Relaxed point defects in Mg6Sb2Te3 (Imm2)

Each is one defect in a periodic cell, named by the atoms that it adds and removes. Nearby atoms may have rearranged, and its site needn't be the most stable one. Unless it was free, the lattice is the bulk crystal's, which may come from another functional.

One interstitial Mg atom (Mg31Sb10Te15, charge +1, atomic moments summing to 0.2 μB), loosely relaxed in r2SCAN+rVV10:
56
Lattice="0 9.2004 -6.6453 11.4642 2.3001 -3.3227 0 -4.6002 -13.2906" pbc="T T T"
Mg 11.454 6.795 -20.021
Te 6.783 4.602 -18.411
Sb 2.293 4.597 -18.287
Te 11.393 0.056 -18.208
Te 11.432 4.479 -18.223
Mg 4.53 -0.014 -16.734
Mg 4.568 4.597 -16.69
Mg 8.911 4.58 -16.675
Mg 8.853 -0.031 -16.572
Mg 11.454 -2.218 -16.455
Te 4.601 -2.305 -15.112
Te 4.592 2.276 -15.097
Te 4.617 6.894 -15.082
Sb 9.141 -2.263 -14.954
Sb 9.158 2.292 -14.923
Sb 9.183 6.887 -14.941
Mg 6.826 -2.32 -13.407
Mg 6.756 2.149 -13.387
Mg 9.188 4.6 -13.37
Mg 6.777 7.035 -13.378
Mg 2.584 -2.314 -13.201
Mg 2.575 2.249 -13.184
Mg 0.066 4.442 -13.155
Mg 2.525 6.888 -13.241
Mg 0.041 -0.019 -13.117
Te 6.839 4.587 -11.817
Te 6.789 -0.061 -11.728
Sb 2.358 4.594 -11.676
Te 11.433 4.683 -11.672
Te 6.798 9.253 -11.744
Sb 2.305 -0.036 -11.62
Te 11.434 9.398 -11.595
Te 11.414 -0.242 -11.53
Mg 4.529 9.203 -10.081
Mg 4.571 -0.003 -10.016
Mg 8.914 -0.014 -9.958
Mg 11.436 2.277 -9.992
Mg 4.528 4.6 -9.967
Mg 0.138 4.833 -10.003
Mg 11.419 6.997 -9.957
Mg 0.09 -0.206 -9.918
Mg 8.886 9.273 -9.909
Mg 8.869 4.607 -9.796
Te 4.63 6.917 -8.454
Te 4.66 2.3 -8.431
Sb 9.151 2.255 -8.382
Sb 9.133 6.954 -8.38
Mg 11.441 2.395 -6.8
Mg 11.431 6.841 -6.814
Mg 6.863 6.92 -6.751
Mg 6.896 2.335 -6.729
Mg 2.541 6.943 -6.603
Mg 2.653 2.318 -6.512
Sb 2.251 0 -5.075
Sb 2.252 4.631 -5.072
Te 6.794 4.636 -5.12

Te in place of one Mg atom (Mg29Sb10Te16, charge +4), loosely relaxed in r2SCAN+rVV10:
55
Lattice="0 9.2004 -6.6453 11.4642 2.3001 -3.3227 0 -4.6002 -13.2906" pbc="T T T"
Sb 9.152 5.807 -21.584
Mg 11.325 7.01 -19.793
Te 0.171 4.575 -19.351
Te 6.765 4.536 -18.369
Sb 2.261 5.925 -17.854
Mg 9.3 -0.137 -16.909
Mg 4.784 0.052 -16.839
Mg 0.271 0.386 -16.803
Mg 11.388 2.283 -16.47
Mg 8.795 4.436 -16.457
Mg 4.751 4.614 -16.493
Mg 11.38 6.92 -16.365
Te 4.986 -2.222 -15.182
Te 0.194 -1.91 -15.244
Te 4.658 2.236 -15.105
Sb 9.058 1.953 -15.046
Sb 9.029 6.763 -14.975
Te 4.473 6.904 -15.009
Te 0.02 2.37 -14.806
Mg 2.647 -1.993 -13.809
Mg 11.325 6.507 -13.43
Mg 6.76 6.797 -13.408
Mg 11.161 2.196 -13.262
Mg 2.577 2.259 -13.348
Mg 6.838 2.293 -13.314
Mg 6.746 -2.254 -13.04
Mg 2.525 6.775 -13.004
Te 6.627 9.173 -11.989
Te 6.733 4.596 -11.714
Te 6.835 0.065 -11.604
Sb 2.243 4.32 -11.576
Te 11.397 4.495 -11.454
Sb 2.156 -0.307 -11.404
Te 11.288 0.007 -11.384
Mg 8.998 8.938 -10.794
Mg 8.857 4.565 -9.989
Mg 4.519 4.656 -9.984
Mg 4.668 9.217 -10.039
Mg 4.616 0.035 -9.918
Mg 8.821 0.07 -9.616
Te 0.06 6.606 -8.677
Te 4.51 2.347 -8.428
Te 4.721 6.985 -8.412
Sb 9.28 7.451 -8.276
Sb 9.183 2.498 -8.162
Mg 2.386 6.9 -6.975
Mg 6.761 2.314 -6.839
Mg 6.908 6.866 -6.696
Mg 0.118 4.633 -6.604
Mg 2.605 2.285 -6.431
Mg 0.009 -0.017 -6.335
Te 7.024 4.536 -5.171
Sb 2.466 4.833 -5.151
Sb 2.319 -0.032 -4.884
Mg 0.046 0.089 -3.264

Te in place of one Mg atom (Mg29Sb10Te16, charge +2), loosely relaxed in r2SCAN+rVV10:
55
Lattice="0 9.2004 -6.6453 11.4642 2.3001 -3.3227 0 -4.6002 -13.2906" pbc="T T T"
Te 11.445 6.806 -22.834
Te 6.711 4.501 -18.36
Sb 2.422 4.711 -18.292
Te 11.442 4.716 -18.225
Mg 9.012 0.049 -16.776
Mg 4.639 0.002 -16.748
Mg 8.873 4.547 -16.57
Mg 0.01 4.709 -16.568
Mg 11.447 6.951 -16.425
Mg 4.83 4.573 -16.315
Te 4.786 -2.298 -15.116
Te 0.023 -2.021 -15.13
Te 4.651 2.198 -15.005
Sb 9.15 2.209 -15.012
Sb 9.117 6.802 -14.971
Te 4.6 6.961 -15.013
Sb 9.018 -2.3 -14.929
Mg 2.493 -2.211 -13.541
Mg 11.427 6.623 -13.421
Mg 6.906 2.316 -13.333
Mg 6.863 6.895 -13.333
Mg 0.004 0.046 -13.193
Mg 2.581 2.262 -13.168
Mg 2.578 6.906 -13.096
Mg 6.553 -2.275 -12.992
Te 6.796 9.231 -11.822
Sb 2.322 -0.123 -11.688
Te 6.821 4.6 -11.738
Te 6.862 0.072 -11.646
Sb 2.292 4.543 -11.618
Te 11.463 4.478 -11.554
Te 11.455 0.023 -11.526
Mg 8.967 9.145 -10.162
Mg 0.003 -0.063 -10.092
Mg 4.648 9.18 -10.064
Mg 4.573 0.049 -10.018
Mg 4.595 4.594 -10.045
Mg 8.878 4.62 -9.871
Mg 8.889 0.003 -9.739
Te 0.021 6.652 -8.472
Te 4.677 6.907 -8.471
Te 4.577 2.32 -8.429
Sb 9.152 7.021 -8.39
Sb 9.173 2.35 -8.259
Mg 6.819 2.298 -6.791
Mg 6.874 6.843 -6.776
Mg 2.514 6.864 -6.785
Mg 11.463 2.324 -6.65
Mg 0.017 4.521 -6.561
Mg 2.576 2.313 -6.515
Mg 0.006 0.001 -6.419
Te 6.835 4.573 -5.165
Sb 2.334 4.71 -5.044
Sb 2.303 0.033 -4.919
Mg 0.007 4.848 -3.513

Te in place of one Mg atom (Mg29Sb10Te16, charge +3, atomic moments summing to 0.5 μB), loosely relaxed in r2SCAN+rVV10:
55
Lattice="0 9.2004 -6.6453 11.4642 2.3001 -3.3227 0 -4.6002 -13.2906" pbc="T T T"
Sb 8.957 6.209 -21.474
Mg 11.301 6.864 -20.145
Te 1.345 4.565 -19.315
Te 6.673 4.503 -18.274
Sb 2.651 6.18 -17.489
Mg 4.647 0 -16.84
Mg 0.001 0.306 -16.789
Mg 9 -0.444 -16.658
Mg 11.3 2.182 -16.519
Mg 8.819 4.376 -16.497
Mg 11.41 6.878 -16.438
Mg 4.978 4.701 -16.169
Te 4.665 -2.24 -15.141
Te 4.648 2.207 -15.086
Sb 9.044 1.9 -15.011
Sb 9.061 6.727 -15.031
Te 0.042 2.306 -14.807
Te 4.644 7.066 -14.802
Mg 2.248 -2.226 -13.937
Mg 11.335 6.672 -13.429
Mg 2.578 2.244 -13.335
Mg 6.832 2.22 -13.299
Mg 11.225 2.218 -13.32
Mg 6.968 6.942 -13.255
Mg 6.691 -2.416 -13.217
Mg 2.527 6.766 -13.003
Te 6.722 9.307 -11.886
Te 6.732 4.584 -11.779
Te 6.797 -0.065 -11.691
Sb 2.22 -0.266 -11.557
Sb 2.244 4.333 -11.598
Te 11.392 -0.082 -11.539
Te 11.377 4.55 -11.486
Mg 9.127 9.45 -10.693
Mg 8.843 4.377 -10.087
Mg 4.533 4.649 -10.038
Mg 4.645 9.225 -10.031
Mg 4.65 0.067 -9.946
Mg 11.437 7.081 -9.888
Mg 8.824 -0.032 -9.775
Te 0.147 6.726 -8.59
Te 4.481 2.369 -8.455
Te 4.78 6.928 -8.461
Sb 9.173 2.352 -8.254
Sb 9.126 7.803 -8.316
Mg 6.741 2.352 -6.872
Mg 2.603 6.76 -6.832
Mg 6.923 6.907 -6.681
Mg 2.532 2.285 -6.479
Mg 0.026 -0.081 -6.43
Te 11.19 4.866 -5.263
Te 6.903 4.551 -5.166
Sb 2.287 4.674 -5.05
Sb 2.318 -0.035 -4.942
Mg 0.056 0.07 -3.332

Te in place of one Mg atom (Mg29Sb10Te16, charge +1, atomic moments summing to 0.5 μB), loosely relaxed in r2SCAN+rVV10:
55
Lattice="0 9.2004 -6.6453 11.4642 2.3001 -3.3227 0 -4.6002 -13.2906" pbc="T T T"
Te 11.439 6.484 -22.623
Sb 2.541 4.778 -18.352
Te 6.649 4.482 -18.331
Te 11.422 4.701 -18.269
Mg 4.64 -0.002 -16.756
Mg 9.023 0.072 -16.784
Mg 8.834 4.554 -16.59
Mg 0.008 4.729 -16.568
Mg 11.448 6.927 -16.456
Mg 4.65 4.541 -16.351
Te 4.809 -2.282 -15.103
Te 0.037 -2.072 -15.067
Sb 8.875 -2.164 -14.998
Te 4.667 2.176 -14.987
Sb 9.15 2.245 -15.019
Sb 9.118 6.802 -15.001
Te 4.614 6.943 -14.998
Mg 2.51 -2.191 -13.509
Mg 11.439 6.636 -13.456
Mg 11.455 2.284 -13.422
Mg 6.918 2.295 -13.32
Mg 6.883 6.881 -13.332
Mg 0.001 0.047 -13.197
Mg 2.572 2.266 -13.194
Mg 2.58 6.93 -13.099
Mg 6.703 -2.323 -13.034
Te 6.815 9.224 -11.82
Sb 2.305 -0.074 -11.68
Sb 2.304 4.551 -11.667
Te 6.835 4.587 -11.725
Te 6.841 0.046 -11.637
Te 11.454 0.037 -11.537
Te 11.461 4.504 -11.547
Mg 4.583 4.586 -10.055
Mg 4.654 9.209 -10.064
Mg 8.953 9.188 -10.088
Mg 4.557 0.026 -10.008
Mg 8.893 4.624 -9.847
Mg 8.884 0.008 -9.75
Te 0.022 6.64 -8.53
Te 4.672 6.909 -8.497
Te 4.581 2.314 -8.424
Sb 9.163 7.01 -8.393
Sb 9.184 2.336 -8.256
Mg 6.831 2.307 -6.78
Mg 6.876 6.873 -6.797
Mg 2.543 6.9 -6.745
Mg 0.021 4.595 -6.572
Mg 2.572 2.328 -6.506
Mg 0.011 0.021 -6.412
Te 6.835 4.601 -5.185
Sb 2.338 4.714 -5.056
Sb 2.3 0.046 -4.914
Mg 0.016 4.737 -3.508
Mg 0.001 0.02 -3.293

Mg in place of one Te atom (Mg31Sb10Te14, charge +2), relaxed in r2SCAN+rVV10:
55
Lattice="0 9.2004 -6.6453 11.4642 2.3001 -3.3227 0 -4.6002 -13.2906" pbc="T T T"
Mg 11.257 5.188 -20.631
Te 6.745 4.495 -18.28
Sb 2.032 4.703 -17.896
Mg 4.616 -0.056 -16.613
Mg 8.813 0.029 -16.47
Mg 8.855 4.361 -16.49
Mg 4.537 4.506 -16.523
Mg 11.419 -2.143 -16.387
Mg 11.435 2.026 -16.414
Te 4.573 -2.37 -14.986
Sb 9.379 6.708 -15.002
Te 4.781 6.863 -15.021
Te 4.684 2.194 -14.927
Sb 9.228 -2.156 -14.7
Te 0.009 2.094 -14.656
Sb 9.328 2.162 -14.638
Mg 11.36 4.275 -14.272
Mg 0.078 5.147 -13.543
Mg 11.425 0.058 -13.405
Mg 7.054 6.911 -13.351
Mg 6.792 -2.39 -13.253
Mg 6.894 2.315 -13.179
Mg 2.574 -2.314 -13.055
Mg 2.595 2.048 -13.116
Mg 2.953 6.832 -12.979
Te 6.716 -0.066 -11.679
Sb 2.223 4.444 -11.691
Te 6.864 4.686 -11.665
Te 6.842 9.222 -11.731
Te 11.461 9.386 -11.483
Sb 2.036 -0.12 -11.275
Mg 4.531 9.181 -10.084
Mg 4.557 4.642 -10.03
Mg 0.083 4.935 -9.996
Mg 4.528 0.007 -9.919
Mg 9.003 4.72 -9.866
Mg 8.686 -0.119 -9.759
Mg 8.83 9.394 -9.829
Sb 9.209 2.287 -8.494
Te 4.652 2.359 -8.41
Te 4.599 6.942 -8.378
Te 0.02 2.475 -8.185
Sb 9.258 7.119 -8.197
Mg 0.028 -0.53 -6.888
Mg 11.463 2.26 -6.907
Mg 6.944 2.269 -6.78
Mg 6.855 6.864 -6.689
Mg 2.547 2.4 -6.593
Mg 0.034 4.709 -6.498
Mg 2.602 7.119 -6.443
Sb 2.269 0.021 -5.147
Te 6.832 4.543 -5.082
Sb 2.325 4.747 -4.954
Te 11.441 4.5 -4.94
Mg 0.099 4.421 -3.324

Mg in place of one Te atom (Mg31Sb10Te14, charge +4), relaxed in r2SCAN+rVV10:
55
Lattice="0 9.2004 -6.6453 11.4642 2.3001 -3.3227 0 -4.6002 -13.2906" pbc="T T T"
Mg 11.154 5.066 -20.736
Te 6.695 4.553 -18.287
Sb 1.957 4.674 -17.888
Mg 8.783 -0.059 -16.655
Mg 4.619 -0.001 -16.559
Mg 8.816 4.339 -16.553
Mg 11.433 -2.256 -16.484
Mg 11.397 2.087 -16.502
Mg 4.504 4.52 -16.509
Te 4.78 6.88 -15.024
Te 4.581 -2.305 -14.944
Te 4.67 2.232 -14.895
Sb 9.358 6.645 -14.947
Sb 9.224 -2.15 -14.781
Te 0.034 2.048 -14.751
Sb 9.198 2.054 -14.786
Mg 11.312 -0.049 -14.18
Mg 11.114 3.975 -14.055
Mg 6.994 6.896 -13.304
Mg 6.81 -2.336 -13.234
Mg 6.863 2.299 -13.156
Mg 0.139 4.388 -13.211
Mg 2.56 -2.348 -13.056
Mg 2.632 2.017 -13.06
Mg 3.059 6.892 -12.901
Te 6.838 9.253 -11.77
Sb 2.385 4.479 -11.682
Te 6.91 4.672 -11.657
Te 6.748 -0.047 -11.631
Sb 1.933 -0.145 -11.253
Mg 0.178 4.913 -10.064
Mg 4.494 -0.024 -9.955
Mg 4.673 4.649 -9.961
Mg 4.613 9.275 -10.024
Mg 8.835 9.363 -9.901
Mg 8.958 4.812 -9.806
Mg 8.531 -0.108 -9.539
Te 4.672 2.319 -8.452
Sb 9.222 2.338 -8.43
Te 4.632 6.991 -8.41
Te 0.074 2.576 -8.161
Te 0.004 7.027 -8.21
Sb 9.294 7.174 -8.155
Mg 6.898 2.335 -6.765
Mg 6.846 6.943 -6.685
Mg 0.062 0.273 -6.569
Mg 2.706 2.472 -6.533
Mg 0.071 4.774 -6.466
Mg 2.646 7.145 -6.48
Sb 2.335 0.078 -5.082
Te 6.737 4.599 -5.138
Sb 2.382 4.802 -4.971
Te 11.436 4.48 -4.943
Mg 0.041 -0.081 -3.512
Mg 0.182 4.301 -3.399

Mg in place of one Te atom (Mg31Sb10Te14, charge -2), relaxed in r2SCAN+rVV10:
55
Lattice="0 9.2004 -6.6453 11.4642 2.3001 -3.3227 0 -4.6002 -13.2906" pbc="T T T"
Mg 0.082 4.556 -19.732
Sb 2.461 4.541 -18.36
Te 6.995 4.501 -18.322
Te 11.391 4.401 -18.132
Mg 11.102 7.303 -16.817
Mg 4.717 4.599 -16.718
Mg 4.559 -0.002 -16.628
Mg 0.356 4.695 -16.475
Mg 8.981 -0.008 -16.375
Mg 9.019 4.434 -16.305
Te 4.745 -2.388 -15.102
Te 4.721 2.325 -15.067
Te 4.672 6.898 -15.129
Sb 9.035 6.81 -14.874
Te 0.058 -2.331 -14.826
Sb 9.325 -2.305 -14.815
Sb 9.478 2.126 -14.566
Mg 2.055 7.014 -14.048
Mg 6.964 -2.39 -13.312
Mg 6.936 2.291 -13.328
Mg 2.48 2.452 -13.343
Mg 6.778 6.889 -13.278
Mg 2.694 -2.316 -13.219
Mg 0.152 -0.054 -12.985
Mg 10.29 0.129 -12.192
Sb 2.126 4.849 -12.018
Sb 2.627 0.111 -11.842
Te 6.927 -0.034 -11.721
Te 6.706 4.56 -11.698
Te 6.741 9.248 -11.72
Te 11.413 4.73 -11.613
Te 11.443 9.24 -11.588
Mg -0.001 4.571 -10.231
Mg 4.311 4.623 -10.21
Mg 4.401 9.13 -10.152
Mg 11.176 2 -10.065
Mg 4.695 0.031 -10.001
Mg 8.87 4.629 -9.92
Mg 11.446 6.927 -9.865
Mg 8.873 9.294 -9.88
Mg 0.813 -0.174 -9.708
Mg 8.824 0.075 -9.563
Te 4.622 6.847 -8.473
Te 4.512 2.373 -8.438
Sb 9.118 6.945 -8.377
Sb 9.054 2.478 -8.152
Mg 6.736 2.398 -6.66
Mg 6.867 6.849 -6.726
Mg 11.394 6.881 -6.718
Mg 2.384 2.238 -6.57
Mg 2.575 6.819 -6.593
Sb 2.177 -0.172 -5.231
Sb 2.273 4.55 -4.968
Te 6.851 4.651 -4.951
Mg 0.02 0.052 -3.51

Mg in place of one Te atom (Mg31Sb10Te14, charge -4), relaxed in r2SCAN+rVV10:
55
Lattice="0 9.2004 -6.6453 11.4642 2.3001 -3.3227 0 -4.6002 -13.2906" pbc="T T T"
Mg 11.449 6.6 -20.194
Te 6.845 4.552 -18.42
Sb 2.35 4.579 -18.286
Mg 11.447 7.597 -17.074
Mg 4.537 -0.024 -16.725
Mg 4.606 4.55 -16.727
Mg 8.977 -0.112 -16.622
Mg 8.99 4.59 -16.615
Mg 11.427 2.175 -16.52
Te 4.545 -2.329 -15.104
Te 4.637 2.263 -15.076
Sb 9.2 6.832 -15.052
Te 4.717 6.871 -15.065
Sb 9.068 -2.287 -14.953
Sb 9.094 2.253 -15.05
Te -0.001 2.1 -14.922
Mg 6.797 -2.359 -13.422
Mg 6.854 2.294 -13.363
Mg 11.442 2.359 -13.356
Mg 7.018 6.864 -13.375
Mg 2.392 -2.432 -13.297
Mg 2.463 2.285 -13.287
Mg 2.563 6.857 -13.173
Mg 9.963 -0.169 -12.743
Te 6.701 -0.034 -11.765
Sb 2.304 -0.056 -11.74
Sb 2.295 4.519 -11.708
Te 6.835 4.563 -11.717
Te 6.837 9.167 -11.738
Te 11.445 4.716 -11.641
Te 11.458 9.213 -11.617
Mg 11.444 1.399 -10.424
Mg 0.013 4.672 -10.17
Mg 4.517 4.54 -10.083
Mg 4.513 9.166 -10.115
Mg 4.501 -0.007 -10.009
Mg 8.861 -0.037 -9.878
Mg 9.028 4.551 -9.936
Mg 11.448 6.96 -9.936
Mg 9.007 9.292 -9.934
Mg 1.463 -2.467 -9.39
Te 4.627 6.863 -8.452
Te 4.598 2.268 -8.388
Sb 9.156 2.287 -8.374
Sb 9.151 6.913 -8.402
Mg 6.92 2.254 -6.758
Mg 11.433 2.262 -6.826
Mg 11.459 6.77 -6.774
Mg 6.881 6.865 -6.772
Mg 2.4 2.244 -6.614
Mg 2.457 6.977 -6.643
Sb 2.292 4.61 -5.094
Te 6.793 4.573 -5.115
Sb 2.246 -0.009 -5.044
Te 11.418 4.549 -4.981

Mg in place of one Te atom (Mg31Sb10Te14, charge +1, atomic moments summing to 0.2 μB), relaxed in r2SCAN+rVV10:
55
Lattice="0 9.2004 -6.6453 11.4642 2.3001 -3.3227 0 -4.6002 -13.2906" pbc="T T T"
Mg 11.294 5.171 -20.678
Te 6.753 4.496 -18.29
Sb 2.097 4.751 -17.905
Mg 4.622 -0.048 -16.618
Mg 8.794 0.025 -16.466
Mg 8.863 4.359 -16.481
Mg 4.557 4.526 -16.53
Mg 11.437 2.028 -16.393
Mg 11.433 -2.14 -16.341
Te 4.584 -2.37 -15.012
Sb 9.363 6.712 -15.003
Te 4.792 6.874 -15.004
Te 4.671 2.207 -14.931
Sb 9.211 -2.129 -14.692
Te 0.006 2.099 -14.653
Sb 9.304 2.156 -14.652
Mg 11.371 4.269 -14.276
Mg 11.422 0.019 -13.529
Mg 0.077 5.14 -13.54
Mg 6.79 -2.385 -13.264
Mg 7.062 6.917 -13.341
Mg 6.886 2.308 -13.196
Mg 2.575 2.051 -13.107
Mg 2.62 -2.304 -13.043
Mg 2.939 6.829 -12.983
Te 6.71 -0.065 -11.676
Sb 2.232 4.45 -11.682
Te 6.864 4.671 -11.669
Te 6.866 9.221 -11.716
Te 11.458 9.387 -11.471
Sb 2.058 -0.128 -11.285
Mg 4.535 9.175 -10.099
Mg 4.561 4.651 -10.031
Mg 0.075 4.955 -10.006
Mg 4.526 0.004 -9.922
Mg 9 4.709 -9.859
Mg 8.696 -0.124 -9.766
Mg 8.844 9.393 -9.771
Sb 9.217 2.275 -8.486
Te 4.649 2.358 -8.412
Te 4.558 6.947 -8.374
Te 0.018 2.5 -8.175
Sb 9.208 7.06 -8.21
Mg 0.027 -0.575 -6.896
Mg 6.944 2.261 -6.783
Mg 6.829 6.862 -6.707
Mg 2.539 2.405 -6.588
Mg 0.026 4.746 -6.461
Mg 2.579 7.125 -6.388
Sb 2.262 0.019 -5.147
Te 6.821 4.542 -5.098
Te 11.443 4.502 -4.931
Sb 2.341 4.721 -4.947
Mg 0.001 -0.044 -3.568
Mg 0.078 4.439 -3.333

Mg in place of one Te atom (Mg31Sb10Te14, charge +3, atomic moments summing to 0.2 μB), relaxed in r2SCAN+rVV10:
55
Lattice="0 9.2004 -6.6453 11.4642 2.3001 -3.3227 0 -4.6002 -13.2906" pbc="T T T"
Mg 11.134 5.119 -20.684
Te 6.709 4.539 -18.282
Sb 1.969 4.669 -17.88
Mg 4.635 -0.018 -16.567
Mg 8.811 -0.021 -16.623
Mg 11.413 2.065 -16.463
Mg 8.834 4.354 -16.531
Mg 4.507 4.511 -16.509
Mg 11.427 -2.207 -16.444
Te 4.563 -2.334 -14.954
Te 4.759 6.876 -15.025
Te 4.667 2.219 -14.888
Sb 9.368 6.648 -14.941
Sb 9.206 -2.137 -14.774
Te 0.014 2.098 -14.694
Sb 9.234 2.081 -14.744
Mg 11.174 4.075 -14.122
Mg 11.325 -0.037 -13.857
Mg 0.107 4.763 -13.373
Mg 7.002 6.906 -13.335
Mg 6.794 -2.345 -13.245
Mg 6.876 2.305 -13.152
Mg 2.584 2.052 -13.073
Mg 2.552 -2.339 -13.038
Mg 2.952 6.864 -12.964
Te 6.835 9.243 -11.757
Sb 2.323 4.472 -11.671
Te 6.915 4.683 -11.653
Te 6.761 -0.056 -11.634
Sb 1.964 -0.133 -11.255
Mg 4.637 4.665 -10.005
Mg 0.147 4.893 -10.025
Mg 4.581 9.234 -10.049
Mg 4.515 -0.009 -9.948
Mg 8.843 9.371 -9.89
Mg 9.005 4.767 -9.814
Mg 8.707 -0.13 -9.67
Te 4.656 2.344 -8.452
Sb 9.218 2.312 -8.445
Te 4.628 6.979 -8.393
Te 0.013 7.046 -8.191
Sb 9.303 7.168 -8.158
Te 0.059 2.496 -8.135
Mg 6.901 2.299 -6.788
Mg 0.047 -0.106 -6.733
Mg 6.859 6.923 -6.686
Mg 2.648 2.43 -6.554
Mg 0.079 4.744 -6.467
Mg 2.629 7.132 -6.465
Sb 2.312 0.056 -5.107
Te 6.773 4.575 -5.132
Te 11.442 4.496 -4.95
Sb 2.391 4.77 -4.97
Mg 0.029 -0.054 -3.547
Mg 0.189 4.383 -3.353

Mg in place of one Te atom (Mg31Sb10Te14, charge -1, atomic moments summing to 0.2 μB), relaxed in r2SCAN+rVV10:
55
Lattice="0 9.2004 -6.6453 11.4642 2.3001 -3.3227 0 -4.6002 -13.2906" pbc="T T T"
Mg 0.036 4.559 -19.745
Te 6.937 4.496 -18.31
Sb 2.326 4.576 -18.23
Te 11.398 4.346 -18.121
Mg 11.15 7.259 -16.853
Mg 4.657 4.561 -16.693
Mg 4.583 -0.019 -16.639
Mg 0.052 4.46 -16.533
Mg 8.955 -0.014 -16.423
Mg 8.998 4.397 -16.359
Te 4.695 6.928 -15.168
Te 4.694 -2.364 -15.055
Te 4.717 2.29 -15.044
Sb 9.198 -2.365 -14.938
Sb 9.1 6.749 -14.893
Te 0.045 -2.34 -14.825
Sb 9.445 2.113 -14.604
Mg 2.387 7.094 -13.635
Mg 6.927 -2.418 -13.317
Mg 6.933 2.321 -13.329
Mg 2.491 2.394 -13.32
Mg 6.814 6.904 -13.326
Mg 2.662 -2.335 -13.152
Mg 0.145 -0.107 -12.984
Mg 10.173 0.048 -12.272
Sb 2.149 4.803 -12.001
Te 6.74 9.252 -11.782
Te 7.017 -0.033 -11.736
Sb 2.571 0.085 -11.746
Te 6.729 4.599 -11.724
Te 11.453 4.781 -11.622
Te 11.461 9.252 -11.608
Mg 0.028 4.633 -10.208
Mg 4.36 4.671 -10.199
Mg 11.272 1.987 -10.092
Mg 4.463 9.171 -10.116
Mg 4.732 0.08 -10.017
Mg 8.919 4.646 -9.981
Mg 8.86 9.216 -9.96
Mg 0.626 -0.058 -9.719
Mg 8.759 0.001 -9.476
Te 4.562 2.412 -8.463
Te 4.609 6.888 -8.454
Sb 9.141 6.918 -8.385
Sb 9.107 2.451 -8.255
Mg 11.463 2.349 -6.813
Mg 6.789 2.407 -6.707
Mg 11.42 6.839 -6.733
Mg 6.875 6.867 -6.75
Mg 2.436 2.33 -6.609
Mg 0.014 4.668 -6.532
Mg 2.588 6.9 -6.538
Sb 2.207 -0.005 -5.145
Sb 2.297 4.599 -4.97
Te 6.854 4.648 -5.001

Mg in place of one Te atom (Mg31Sb10Te14, charge -3, atomic moments summing to 0.3 μB), relaxed in r2SCAN+rVV10:
55
Lattice="0 9.2004 -6.6453 11.4642 2.3001 -3.3227 0 -4.6002 -13.2906" pbc="T T T"
Mg 11.413 6.516 -20.159
Te 6.831 4.528 -18.405
Sb 2.312 4.635 -18.21
Mg 4.555 -0.052 -16.739
Mg 4.608 4.529 -16.694
Mg 8.969 -0.117 -16.639
Mg 8.984 4.568 -16.61
Mg 11.422 2.142 -16.499
Te 4.53 -2.36 -15.119
Te 4.619 2.226 -15.067
Sb 9.241 6.839 -15.085
Te 4.772 6.878 -15.075
Sb 9.094 2.23 -15.023
Sb 9.067 -2.26 -14.916
Te 0.004 2.073 -14.892
Mg 0.011 5.204 -13.76
Mg 6.768 -2.393 -13.417
Mg 6.832 2.321 -13.363
Mg 7.062 6.9 -13.376
Mg 2.393 -2.432 -13.302
Mg 2.468 2.25 -13.256
Mg 11.409 2.424 -13.327
Mg 2.644 6.842 -13.2
Mg 9.863 -0.17 -12.764
Te 6.685 -0.034 -11.797
Sb 2.276 -0.091 -11.677
Sb 2.283 4.524 -11.733
Te 6.827 4.599 -11.733
Te 6.858 9.193 -11.741
Te 11.449 4.751 -11.647
Te 11.456 9.236 -11.6
Mg 0.026 4.705 -10.158
Mg 4.502 9.148 -10.153
Mg 4.507 4.588 -10.087
Mg 4.517 0.01 -9.994
Mg 9.021 4.574 -9.958
Mg 8.79 -0.056 -9.89
Mg 11.448 6.976 -9.921
Mg 9.012 9.305 -9.913
Mg 1.531 -2.467 -9.401
Te 4.617 2.297 -8.407
Sb 9.213 2.269 -8.445
Te 4.588 6.894 -8.428
Sb 9.149 6.916 -8.397
Mg 0.006 -0.838 -7.124
Mg 6.956 2.242 -6.81
Mg 11.45 2.252 -6.827
Mg 11.455 6.75 -6.769
Mg 6.868 6.855 -6.78
Mg 2.419 2.276 -6.63
Mg 2.429 7.012 -6.593
Sb 2.226 -0.02 -5.108
Te 6.81 4.547 -5.147
Sb 2.289 4.624 -5.08
Te 11.42 4.531 -4.975

Mg in place of one Sb atom (Mg31Sb9Te15, charge +1), relaxed in r2SCAN+rVV10:
55
Lattice="0 9.2004 -6.6453 11.4642 2.3001 -3.3227 0 -4.6002 -13.2906" pbc="T T T"
Sb 9.714 6.975 -21.301
Te 6.532 4.611 -18.345
Te 11.457 4.373 -18.112
Mg 1.25 5.689 -17.227
Mg 4.6 -0.057 -16.722
Mg 2.069 2.794 -16.674
Mg 11.426 6.832 -16.634
Mg 11.376 2.069 -16.469
Mg 8.642 4.557 -16.492
Mg 4.348 4.746 -16.468
Mg 8.892 -0.151 -16.4
Te 4.832 -2.33 -15.092
Sb 9.135 6.885 -15.078
Te 4.525 2.199 -15.005
Sb 9.068 2.278 -14.971
Te 4.669 6.983 -14.869
Mg 2.52 -2.818 -13.606
Mg 11.439 6.838 -13.512
Mg 11.355 2.295 -13.367
Mg 7.097 -2.309 -13.326
Mg 6.85 2.284 -13.286
Mg 6.994 6.961 -13.287
Mg 2.533 6.918 -13.084
Mg 2.491 1.916 -13.048
Sb 2.279 4.409 -11.753
Te 6.785 4.619 -11.762
Te 6.721 -0.022 -11.729
Te 11.37 9.167 -11.738
Te 6.973 9.295 -11.722
Sb 2.217 -0.671 -11.602
Mg 4.53 4.606 -10.08
Mg 4.711 9.212 -10.11
Mg 4.515 -0.055 -9.974
Mg 8.837 0.027 -9.911
Mg 8.849 4.66 -9.908
Mg 11.363 7.031 -9.89
Mg 8.983 9.428 -9.77
Te 4.7 6.92 -8.485
Te 4.589 2.323 -8.43
Sb 9.129 2.343 -8.409
Sb 9.066 6.997 -8.382
Te 0.001 -2.226 -8.188
Te 0.028 2.366 -8.239
Mg 2.506 7.36 -6.882
Mg 6.875 2.329 -6.757
Mg 11.398 2.291 -6.802
Mg 11.341 6.887 -6.802
Mg 6.846 6.897 -6.649
Mg 0.154 9.165 -6.643
Mg 0.026 0.058 -6.509
Mg 2.56 2.44 -6.535
Te 6.86 4.575 -5.055
Te 11.329 4.593 -5.092
Sb 2.275 5.026 -5.063
Sb 2.319 0.126 -4.943
